Relaxed point defects in Zr2VAl3 (R-3m)

Each is one defect in a periodic cell, named by the atoms that it adds and removes. Nearby atoms may have rearranged, and its site needn't be the most stable one. Unless it was free, the lattice is the bulk crystal's, which may come from another functional.

One Zr vacancy (Al24V8Zr15, net moment 1.4 μB), relaxed in PBEsol:
47
Lattice="0 6.1002 -8.6089 -5.283 -3.0501 -8.6089 -5.283 3.0501 8.6089" pbc="T T T"
V -5.283 3.05 -17.192
Al -5.283 -1.539 -10.71
Al -9.257 5.345 -10.71
Al -1.309 5.345 -10.71
Zr -5.283 3.05 -9.313
V -7.918 1.529 -8.618
V -2.647 1.529 -8.618
V -5.283 6.093 -8.618
Zr -5.283 -0.004 -8.109
Zr -7.928 4.577 -8.109
Zr -2.638 4.577 -8.109
Al -2.648 0.004 -6.475
Al -6.597 2.292 -6.467
Al -3.969 2.292 -6.467
Al -1.327 2.291 -6.475
Al -5.283 4.567 -6.467
Zr -5.283 -0.066 -4.782
Zr -7.982 4.608 -4.782
Zr -2.584 4.608 -4.782
V -5.283 3.05 -4.315
Zr -7.925 1.525 -3.815
Zr -2.641 1.525 -3.815
Zr -5.283 6.101 -3.815
Al -6.635 -0.726 -2.141
Al -3.931 -0.726 -2.141
Al -5.283 1.531 -2.149
Al -9.229 3.767 -2.141
Al -6.598 3.81 -2.149
Al -3.968 3.81 -2.149
Al -1.337 3.767 -2.141
Al -7.877 6.109 -2.141
Al -2.689 6.109 -2.141
Zr -7.925 1.525 -0.49
Zr -2.641 1.525 -0.49
Zr -5.283 6.101 -0.49
Zr -5.283 3.05 0.514
Al -9.236 0.768 2.149
Al -6.603 0.755 2.134
Al -3.963 0.755 2.134
Al -1.33 0.768 2.149
Al -2.635 3.054 2.134
Al -3.956 5.341 2.134
Al -5.283 7.615 2.149
Zr -5.283 3.05 3.846
V -7.826 1.582 4.312
V -2.74 1.582 4.312
V -5.283 5.987 4.312

One V vacancy (Al24V7Zr16, net moment 2.7 μB), relaxed in PBEsol:
47
Lattice="0 6.1002 -8.6089 -5.283 -3.0501 -8.6089 -5.283 3.0501 8.6089" pbc="T T T"
Zr -5.283 3.05 -12.5
Al -5.283 -1.529 -10.715
Al -9.249 5.34 -10.715
Al -1.317 5.34 -10.715
Zr -5.283 3.05 -9.131
V -2.641 1.525 -8.609
Zr -5.283 0.057 -8.109
Zr -7.875 4.547 -8.109
Zr -2.691 4.547 -8.109
Al -7.918 -0.006 -6.459
Al -2.648 -0.006 -6.459
Al -9.247 2.297 -6.459
Al -6.605 2.287 -6.46
Al -3.961 2.287 -6.46
Al -1.319 2.297 -6.459
Al -5.283 4.577 -6.46
Al -6.612 6.86 -6.459
Al -3.953 6.86 -6.459
Zr -5.283 -0.017 -4.82
Zr -7.939 4.583 -4.82
Zr -2.627 4.583 -4.82
V -2.641 -1.525 -4.304
V -5.283 3.05 -4.304
V 0 3.05 -4.304
Zr -7.939 1.517 -3.789
Zr -2.627 1.517 -3.789
Zr -5.283 6.117 -3.789
Al -6.612 -0.76 -2.15
Al -3.953 -0.76 -2.15
Al -9.247 3.804 -2.15
Al -1.319 3.804 -2.15
Al -7.918 6.106 -2.15
Al -2.648 6.106 -2.15
Al -5.283 1.523 -2.149
Al -6.605 3.814 -2.149
Al -3.961 3.814 -2.149
Zr -7.875 1.553 -0.5
Zr -2.691 1.553 -0.5
Zr -5.283 6.044 -0.5
V -5.283 0 0
V -2.641 4.575 0
Zr -5.283 3.05 0.522
Al -9.249 0.76 2.106
Al -1.317 0.76 2.106
Al -5.283 7.63 2.106
Zr -5.283 3.05 3.891
V -2.641 1.525 4.304

One Al vacancy (Al23V8Zr16), relaxed in PBEsol:
47
Lattice="0 6.1002 -8.6089 -5.283 -3.0501 -8.6089 -5.283 3.0501 8.6089" pbc="T T T"
V -5.276 0.015 -12.907
V -2.641 4.563 -12.888
Zr -5.344 3.048 -12.43
Al -3.949 0.871 -10.796
Al -3.949 5.229 -10.726
Zr -5.344 3.051 -9.092
V -7.924 1.547 -8.607
V -5.276 6.086 -8.615
Zr -5.276 0.016 -8.125
Zr -7.924 4.579 -8.112
Zr -2.641 4.579 -8.098
Al -3.963 -2.286 -6.458
Al -2.641 0 -6.457
Al -3.963 2.286 -6.455
Al -5.283 4.575 -6.457
Al 0 4.575 -6.457
Al -9.245 2.287 -6.444
Al -6.604 2.287 -6.444
Zr -5.276 -0.017 -4.789
Zr -7.924 4.571 -4.816
Zr -2.641 4.571 -4.801
V -5.29 3.065 -4.298
V -2.641 7.604 -4.306
Zr -7.924 1.543 -3.798
Zr -2.641 1.496 -3.806
Zr -5.222 6.099 -3.821
Al -9.243 -0.753 -2.155
Al -6.606 -0.753 -2.155
Al -5.283 1.525 -2.152
Al 0 1.525 -2.152
Al -6.617 3.921 -2.187
Al -2.641 6.1 -2.152
Al -3.96 3.803 -2.148
Al -1.323 3.803 -2.148
Al -6.617 8.279 -2.117
Zr -2.641 1.506 -0.506
Zr -7.924 1.553 -0.499
Zr -5.222 6.101 -0.483
V -7.924 4.588 -0.025
V -5.29 9.136 -0.006
Zr -5.29 3.067 0.484
Al -3.962 0.763 2.14
Al -1.321 0.763 2.14
Al -6.603 0.764 2.151
Al -2.641 3.05 2.152
Al -6.603 5.336 2.154
Zr -5.29 3.033 3.82
